Relaxed structures: P63/mmc MoSe2(0001) on Fd-3m ZnCr2O4(111)

6 cells of MoSe2(0001) on 2 of ZnCr2O4(111), with [1-100] along [10-1]; the film is strained by +2.9% and +2.1% in the plane and −1.0% along its normal. The learned potential PET-MAD placed the film on the substrate, for up to three pairs of terminations. DFT then relaxed up to 6 Å on each side of the interface, with the rest of the substrate held and the rest of the film rigid, and the same atoms of each slab alone.

The interface (32 Cr, 24 Mo, 64 O, 48 Se and 16 Zn atoms), relaxed in r2SCAN+rVV10:
184
Lattice="5.8641 0 0 -0.0701 10.1971 0 0 0 60.48" pbc="T T F"
O 5.233 8.032 7.228
Zn 5.697 6.668 8.438
Cr 4.554 9.121 8.447
Zn 1.64 0.892 9.264
O 3.168 10.058 9.384
O 0.268 5.208 9.547
O 5.789 10.15 9.534
O 1.576 2.715 9.613
O 4.422 2.58 9.694
O 1.437 7.649 9.787
O 4.448 7.759 9.798
Cr 0.04 3.511 10.427
Cr 4.555 0.925 10.692
Cr 2.942 8.467 10.724
Cr 2.971 3.265 10.758
Cr 1.333 6.044 10.856
Cr 0.021 8.537 10.854
O 1.609 4.336 11.667
O 4.461 4.139 11.797
O 4.41 9.461 11.753
O 3.169 1.748 11.909
O 5.846 1.849 11.855
O 2.799 6.896 11.917
O 1.524 9.264 11.883
O 0.125 6.954 12.035
Zn 4.387 5.942 12.531
Zn 1.53 0.914 12.563
Cr 4.547 2.618 13.101
Cr 1.54 7.726 13.18
Zn 1.574 4.322 13.692
Zn 4.46 9.435 13.723
O 4.502 1.076 14.385
O -0.018 3.402 14.413
O 3.16 3.383 14.385
O 1.535 6.175 14.385
O 0.193 8.481 14.385
O 2.88 8.501 14.413
O 1.57 0.914 14.499
O 4.467 6.012 14.499
Cr 0.105 1.768 15.541
Cr 3.037 1.768 15.541
Cr 4.486 4.317 15.541
Cr 0.07 6.866 15.541
Cr 3.002 6.866 15.541
Cr 1.519 9.415 15.541
O 4.504 2.621 16.584
O 1.537 7.72 16.584
O 0.228 0.133 16.67
O 2.915 0.152 16.698
O 1.572 2.459 16.698
O 3.125 5.231 16.67
O 5.812 5.251 16.698
O 4.469 7.557 16.698
Zn 1.536 4.306 17.34
Zn 4.433 9.405 17.34
Cr 1.554 0.904 17.94
Cr 4.451 6.003 17.94
Zn 4.468 2.6 18.54
Zn 1.501 7.699 18.54
O 0.193 1.656 19.182
O 2.88 1.676 19.211
O 4.432 4.448 19.182
O 3.09 6.754 19.182
O 5.777 6.774 19.211
O 1.465 9.546 19.182
O 1.5 4.285 19.297
O 4.397 9.384 19.297
Cr 0.07 0.041 20.339
Cr 3.002 0.041 20.339
Cr 1.519 2.59 20.339
Cr 0.035 5.139 20.339
Cr 2.967 5.139 20.339
Cr 4.416 7.689 20.339
O 1.537 0.895 21.381
O 4.434 5.993 21.381
O 4.469 0.732 21.495
O 0.158 3.504 21.467
O 2.845 3.524 21.495
O 1.502 5.831 21.495
O 3.055 8.603 21.467
O 5.742 8.623 21.495
Zn 1.472 7.676 22.143
Zn 4.433 2.589 22.158
Cr 4.382 9.37 22.706
Cr 1.477 4.278 22.758
Zn 1.562 0.948 23.335
Zn 4.448 5.973 23.323
O 3.051 10.15 23.935
O 5.749 10.153 23.903
O 1.48 2.753 24.037
O 0.153 5.054 24.021
O 2.815 5.092 23.996
O 4.389 7.819 23.963
O 4.388 2.619 24.118
O 1.484 7.669 24.091
Cr 4.554 0.878 24.991
Cr 0.004 8.543 25.058
Cr 2.95 8.57 25.127
Cr 2.952 3.583 25.151
Cr 1.472 5.995 25.187
Cr 0.003 3.447 25.252
O 1.47 9.295 26.145
O 4.456 9.461 26.077
O 4.371 4.205 26.245
O 1.509 4.322 26.157
O 5.639 1.765 26.25
O 0.128 6.955 26.316
O 2.77 7.002 26.378
Zn 4.353 6.001 26.674
Zn 0.16 0.328 27.31
Cr 1.315 7.944 27.482
O 0.45 9.142 28.465
Se 1.586 0.595 30.249
Se 4.487 2.244 30.192
Se 1.555 3.933 30.177
Se 4.466 5.652 30.157
Se 1.535 7.324 30.209
Se 4.391 9.07 30.219
Mo 5.468 0.56 31.839
Mo 5.463 3.956 31.802
Mo 2.516 5.626 31.809
Mo 5.408 7.357 31.803
Mo 2.543 2.28 31.853
Mo 2.468 9.061 31.852
Se 4.468 5.649 33.431
Se 1.505 7.328 33.437
Se 1.563 0.568 33.478
Se 4.506 2.272 33.462
Se 1.537 3.966 33.46
Se 4.435 9.044 33.462
Se 5.491 0.562 36.662
Se 2.547 2.261 36.662
Se 5.467 3.961 36.662
Se 2.524 5.66 36.662
Se 5.444 7.36 36.662
Se 2.5 9.059 36.662
Mo 1.584 0.56 38.296
Mo 4.504 2.26 38.296
Mo 1.56 3.959 38.296
Mo 4.481 5.658 38.296
Mo 1.537 7.358 38.296
Mo 4.457 9.057 38.296
Se 5.492 0.562 39.931
Se 2.548 2.261 39.931
Se 5.468 3.961 39.931
Se 2.525 5.66 39.931
Se 5.445 7.36 39.931
Se 2.501 9.059 39.931
Se 1.582 0.557 43.155
Se 4.503 2.256 43.155
Se 1.559 3.956 43.155
Se 4.479 5.655 43.155
Se 1.536 7.355 43.155
Se 4.456 9.054 43.155
Mo 5.49 0.559 44.788
Mo 2.546 2.259 44.788
Mo 5.467 3.958 44.788
Mo 2.523 5.658 44.788
Mo 5.443 7.357 44.788
Mo 2.499 9.057 44.788
Se 1.582 0.558 46.423
Se 4.502 2.258 46.423
Se 1.558 3.957 46.423
Se 4.479 5.657 46.423
Se 1.535 7.356 46.423
Se 4.455 9.056 46.423
Se 5.482 0.564 49.664
Se 2.538 2.264 49.664
Se 5.459 3.963 49.664
Se 2.515 5.663 49.664
Se 5.435 7.362 49.664
Se 2.492 9.062 49.664
Mo 1.574 0.56 51.288
Mo 4.495 2.26 51.288
Mo 1.551 3.959 51.288
Mo 4.471 5.659 51.288
Mo 1.528 7.359 51.288
Mo 4.448 9.058 51.288
Se 5.481 0.563 52.916
Se 2.537 2.262 52.916
Se 5.458 3.962 52.916
Se 2.514 5.661 52.916
Se 5.434 7.361 52.916
Se 2.491 9.06 52.916

The strained slab of P63/mmc MoSe2(0001) alone (24 Mo and 48 Se atoms), relaxed in r2SCAN+rVV10:
72
Lattice="5.8641 0 0 -0.0701 10.1971 0 0 0 35.84" pbc="T T F"
Se 1.696 0.534 6.552
Se 4.616 2.234 6.552
Se 1.672 3.933 6.552
Se 4.593 5.633 6.552
Se 1.649 7.332 6.552
Se 4.569 9.032 6.552
Mo 5.604 0.536 8.18
Mo 2.66 2.236 8.18
Mo 5.581 3.935 8.18
Mo 2.637 5.635 8.18
Mo 5.557 7.334 8.18
Mo 2.614 9.034 8.18
Se 1.696 0.534 9.81
Se 4.616 2.234 9.81
Se 1.672 3.933 9.81
Se 4.593 5.633 9.81
Se 1.649 7.332 9.81
Se 4.569 9.032 9.81
Se 5.598 0.539 13.039
Se 2.654 2.239 13.039
Se 5.574 3.938 13.039
Se 2.631 5.638 13.039
Se 5.551 7.338 13.039
Se 2.607 9.037 13.039
Mo 1.69 0.537 14.673
Mo 4.611 2.237 14.673
Mo 1.667 3.937 14.673
Mo 4.588 5.636 14.673
Mo 1.644 7.335 14.673
Mo 4.564 9.035 14.673
Se 5.599 0.539 16.307
Se 2.655 2.239 16.307
Se 5.575 3.938 16.307
Se 2.632 5.638 16.307
Se 5.552 7.338 16.307
Se 2.608 9.037 16.307
Se 1.689 0.534 19.532
Se 4.61 2.234 19.532
Se 1.666 3.933 19.532
Se 4.586 5.633 19.532
Se 1.643 7.332 19.532
Se 4.563 9.032 19.532
Mo 5.597 0.537 21.165
Mo 2.653 2.236 21.165
Mo 5.574 3.936 21.165
Mo 2.63 5.635 21.165
Mo 5.55 7.335 21.165
Mo 2.607 9.034 21.165
Se 1.689 0.536 22.799
Se 4.609 2.235 22.799
Se 1.665 3.935 22.799
Se 4.586 5.634 22.799
Se 1.642 7.334 22.799
Se 4.562 9.033 22.799
Se 5.589 0.542 26.041
Se 2.645 2.241 26.041
Se 5.566 3.941 26.041
Se 2.622 5.64 26.041
Se 5.542 7.34 26.041
Se 2.599 9.039 26.041
Mo 1.681 0.538 27.664
Mo 4.602 2.237 27.664
Mo 1.658 3.937 27.664
Mo 4.578 5.636 27.664
Mo 1.635 7.336 27.664
Mo 4.555 9.036 27.664
Se 5.588 0.54 29.293
Se 2.644 2.24 29.293
Se 5.565 3.939 29.293
Se 2.621 5.639 29.293
Se 5.541 7.338 29.293
Se 2.598 9.038 29.293

The interface (32 Cr, 24 Mo, 64 O, 48 Se and 16 Zn atoms), relaxed in r2SCAN+rVV10:
184
Lattice="5.8641 0 0 -0.0701 10.1971 0 0 0 60.48" pbc="T T F"
O 0.058 9.345 7.099
Zn 1.468 9.624 8.281
Cr 4.679 9.455 8.351
O 3.112 10.088 9.121
Zn 4.53 6.019 9.276
O 4.503 7.901 9.529
O 0.239 5.099 9.611
O 2.951 5.098 9.598
O 1.54 7.857 9.645
O 0.04 0.064 9.681
O 4.553 2.707 9.751
Cr 1.589 6.083 10.474
Cr 4.622 1.05 10.692
Cr 3.173 3.622 10.737
Cr 3 8.611 10.657
Cr 0.026 3.643 10.768
Cr 0.09 8.624 10.765
O 1.604 4.24 11.663
O 4.399 9.502 11.687
O 3.19 1.887 11.781
O 0.224 6.989 11.827
O 2.877 6.978 11.802
O 0.03 1.939 11.883
O 1.566 9.312 11.874
O 4.515 4.251 11.984
Zn 1.618 0.969 12.488
Zn 4.483 6.139 12.525
Cr 4.515 2.629 13.122
Cr 1.561 7.716 13.08
Zn 1.569 4.321 13.658
Zn 4.46 9.427 13.679
O 4.502 1.076 14.343
O 3.16 3.383 14.343
O 1.535 6.175 14.343
O 0.193 8.481 14.343
O -0.018 3.402 14.371
O 2.88 8.501 14.371
O 1.57 0.914 14.457
O 4.467 6.012 14.457
Cr 0.105 1.768 15.499
Cr 3.037 1.768 15.499
Cr 4.486 4.317 15.499
Cr 0.07 6.866 15.499
Cr 3.002 6.866 15.499
Cr 1.519 9.415 15.499
O 4.504 2.621 16.541
O 1.537 7.72 16.541
O 0.228 0.133 16.627
O 3.125 5.231 16.627
O 2.915 0.152 16.656
O 1.572 2.459 16.656
O 5.812 5.251 16.656
O 4.469 7.557 16.656
Zn 1.536 4.306 17.298
Zn 4.433 9.405 17.298
Cr 1.554 0.904 17.898
Cr 4.451 6.003 17.898
Zn 4.468 2.6 18.498
Zn 1.501 7.699 18.498
O 0.193 1.656 19.14
O 4.432 4.448 19.14
O 3.09 6.754 19.14
O 1.465 9.546 19.14
O 2.88 1.676 19.169
O 5.777 6.774 19.169
O 1.5 4.285 19.255
O 4.397 9.384 19.255
Cr 0.07 0.041 20.297
Cr 3.002 0.041 20.297
Cr 1.519 2.59 20.297
Cr 0.035 5.139 20.297
Cr 2.967 5.139 20.297
Cr 4.416 7.689 20.297
O 1.537 0.895 21.339
O 4.434 5.993 21.339
O 0.158 3.504 21.425
O 3.055 8.603 21.425
O 4.469 0.732 21.453
O 2.845 3.524 21.453
O 1.502 5.831 21.453
O 5.742 8.623 21.453
Zn 4.434 2.579 22.14
Zn 1.468 7.675 22.084
Cr 1.489 4.282 22.681
Cr 4.373 9.373 22.693
Zn 1.491 0.788 23.265
Zn 4.407 5.932 23.308
O 1.45 2.683 23.864
O 0.131 4.975 23.945
O 4.332 7.8 23.899
O 3.012 10.11 23.94
O 2.828 4.995 23.975
O 1.428 7.62 24.021
O 5.689 10.144 23.964
O 4.392 2.555 24.115
Cr -0.054 8.484 25.019
Cr 0.098 3.289 25.088
Cr 2.812 3.289 25.078
Cr 1.452 5.891 25.092
Cr 2.862 8.496 25.058
Cr 4.401 0.844 25.186
O 1.461 4.214 26.074
O 0.05 6.826 26.091
O 4.345 9.252 26.091
O 3.023 1.775 26.174
O 5.76 1.785 26.206
O 2.7 6.927 26.331
O 1.406 9.17 26.275
Zn 1.457 0.864 26.63
Zn 4.256 7.383 27.224
Cr 1.142 7.645 27.428
O 5.566 7.77 28.447
Se 1.807 0.972 30.157
Se 4.713 2.666 30.178
Se 1.79 4.357 30.173
Se 4.687 6.009 30.223
Se 1.819 7.762 30.191
Se 4.663 9.502 30.198
Mo 3.756 0.976 31.825
Mo 0.81 2.664 31.798
Mo 3.726 4.338 31.841
Mo 0.801 6.045 31.801
Mo 3.752 7.764 31.819
Mo 0.768 9.472 31.788
Se 1.792 0.967 33.43
Se 1.766 4.355 33.447
Se 4.718 6.054 33.45
Se 1.768 7.767 33.413
Se 4.695 9.474 33.444
Se 4.736 2.656 33.456
Se 3.804 0.954 36.642
Se 0.861 2.653 36.642
Se 3.781 4.353 36.642
Se 0.837 6.052 36.642
Se 3.758 7.752 36.642
Se 0.814 9.451 36.642
Mo 1.847 0.956 38.277
Mo 4.768 2.655 38.277
Mo 1.824 4.355 38.277
Mo 4.745 6.054 38.277
Mo 1.801 7.754 38.277
Mo 4.721 9.453 38.277
Se 3.803 0.954 39.911
Se 0.859 2.653 39.911
Se 3.78 4.353 39.911
Se 0.836 6.052 39.911
Se 3.757 7.752 39.911
Se 0.813 9.451 39.911
Se 1.849 0.959 43.135
Se 4.769 2.658 43.135
Se 1.825 4.358 43.135
Se 4.746 6.057 43.135
Se 1.802 7.757 43.135
Se 4.722 9.456 43.135
Mo 3.805 0.956 44.769
Mo 0.861 2.656 44.769
Mo 3.782 4.356 44.769
Mo 0.838 6.055 44.769
Mo 3.758 7.754 44.769
Mo 0.815 9.454 44.769
Se 1.849 0.957 46.403
Se 4.77 2.657 46.403
Se 1.826 4.356 46.403
Se 4.746 6.056 46.403
Se 1.803 7.755 46.403
Se 4.723 9.455 46.403
Se 3.813 0.951 49.645
Se 0.869 2.651 49.645
Se 3.79 4.35 49.645
Se 0.846 6.05 49.645
Se 3.766 7.75 49.645
Se 0.822 9.449 49.645
Mo 1.857 0.955 51.268
Mo 4.777 2.655 51.268
Mo 1.833 4.354 51.268
Mo 4.754 6.054 51.268
Mo 1.81 7.753 51.268
Mo 4.73 9.453 51.268
Se 3.814 0.953 52.897
Se 0.87 2.652 52.897
Se 3.791 4.352 52.897
Se 0.847 6.051 52.897
Se 3.767 7.751 52.897
Se 0.824 9.45 52.897
